Relaxed structures: Sc3AuO6

In Sc3AuO6, every Sc atom was replaced by Al, Ga or Sb. Each began in the structure of Sc3AuO6, and the atoms and the lattice relaxed within its symmetry.

Sc3AuO6 (P-1), relaxed in PBEsol (VASP):
{"group": "P-1", "cell": {"a": 3.267, "b": 5.272, "c": 6.751, "alpha": 88.4, "beta": 77.74, "gamma": 88.93}, "sites": [["Au", "1a", 0, 0, 0], ["O", "2i", 0.1258, 0.1988, 0.2246], ["O", "2i", 0.1725, 0.6664, 0.1033], ["O", "2i", 0.472, 0.2553, 0.5401], ["Sc", "1b", 0, 0, 0.5], ["Sc", "2i", 0.3861, 0.5299, 0.7579]]}

Ga3AuO6 (P-1), held on the lattice of Sc3AuO6, relaxed in PBEsol (VASP):
{"group": "P-1", "cell": {"a": 3.267, "b": 5.272, "c": 6.751, "alpha": 88.4, "beta": 77.74, "gamma": 88.93}, "sites": [["Au", "1a", 0, 0, 0], ["Ga", "1b", 0, 0, 0.5], ["Ga", "2i", 0.3312, 0.4949, 0.7767], ["O", "2i", 0.0529, 0.2062, 0.244], ["O", "2i", 0.2146, 0.6598, 0.0781], ["O", "2i", 0.4365, 0.2359, 0.5784]]}
